Relaxed structures: Fm-3m RbF(100) on I-42m Cu2ZnGeSe4(001)

2 cells of RbF(100) on 1 of Cu2ZnGeSe4(001), with [010] along [100]; the film is strained by −0.5% and −0.5% in the plane and +0.4% along its normal. The learned potential PET-MAD placed the film on the substrate, for up to three pairs of terminations. DFT then relaxed up to 6 Å on each side of the interface, with the rest of the substrate held and the rest of the film rigid, and the same atoms of each slab alone.

The interface (8 Cu, 14 F, 4 Ge, 14 Rb, 16 Se and 4 Zn atoms), relaxed in r2SCAN+rVV10:
60
Lattice="5.5615 0 0 0 5.5615 0 0 0 53.76" pbc="T T F"
Cu 2.776 0.016 7.001
Se 4.402 1.509 7.191
Se 1.171 4.062 7.191
Zn 2.779 2.779 8.602
Ge 5.56 5.56 8.662
Se 1.375 1.36 10.1
Se 4.185 4.201 10.1
Cu 2.781 0 11.442
Cu 0 2.781 11.442
Se 4.144 1.417 12.787
Se 1.417 4.144 12.787
Zn 0 0 14.226
Ge 2.781 2.781 14.226
Se 1.417 1.417 15.665
Se 4.144 4.144 15.665
Cu 2.781 0 17.01
Cu 0 2.781 17.01
Se 4.198 1.363 18.355
Se 1.363 4.198 18.355
Ge 0 0 19.794
Zn 2.781 2.781 19.794
Se 1.363 1.363 21.233
Se 4.198 4.198 21.233
Cu 2.782 0.001 22.588
Cu 0.001 2.782 22.567
Se 4.163 1.417 23.915
Se 1.404 4.142 23.915
Ge 2.786 2.781 25.34
Zn 0.004 5.561 25.395
Se 1.575 1.309 26.806
Se 3.998 4.249 26.809
Cu 0.007 2.779 27.582
F 0.017 2.773 29.673
Rb 2.799 2.769 29.872
Rb 0.022 5.552 29.862
F 2.802 5.551 30.125
Rb 0.036 2.765 32.669
F 2.817 2.765 32.688
F 0.035 5.545 32.67
Rb 2.816 5.546 32.77
F 0.045 2.755 35.51
Rb 2.826 2.755 35.51
Rb 0.045 5.536 35.51
F 2.826 5.536 35.51
Rb 0.045 2.755 38.317
F 2.826 2.755 38.317
F 0.045 5.536 38.317
Rb 2.826 5.536 38.317
F 0.045 2.755 41.124
Rb 2.826 2.755 41.124
Rb 0.045 5.536 41.124
F 2.826 5.536 41.124
Rb 0.053 2.763 43.925
Rb 2.834 5.544 43.925
F 2.827 2.761 43.958
F 0.046 5.541 43.958
F 0.043 2.755 46.686
Rb 2.824 2.756 46.742
Rb 0.044 5.537 46.742
F 2.823 5.536 46.686

The strained slab of Fm-3m RbF(100) alone (14 F and 14 Rb atoms), relaxed in r2SCAN+rVV10:
28
Lattice="5.5615 0 0 0 5.5615 0 0 0 30.24" pbc="T T F"
Rb 2.846 2.741 6.694
Rb 0.065 5.521 6.694
F 0.064 2.74 6.75
F 2.845 5.521 6.75
Rb 0.066 2.741 9.514
F 2.845 2.741 9.484
F 0.064 5.522 9.484
Rb 2.847 5.521 9.514
F 0.067 2.74 12.314
Rb 2.847 2.74 12.314
Rb 0.067 5.521 12.314
F 2.847 5.521 12.314
Rb 0.067 2.74 15.121
F 2.847 2.74 15.121
F 0.067 5.521 15.121
Rb 2.847 5.521 15.121
F 0.067 2.74 17.928
Rb 2.847 2.74 17.928
Rb 0.067 5.521 17.928
F 2.847 5.521 17.928
Rb 0.075 2.748 20.73
Rb 2.855 5.528 20.73
F 2.849 2.745 20.762
F 0.068 5.526 20.762
F 0.064 2.739 23.49
Rb 2.846 2.741 23.546
Rb 0.065 5.521 23.546
F 2.845 5.52 23.49
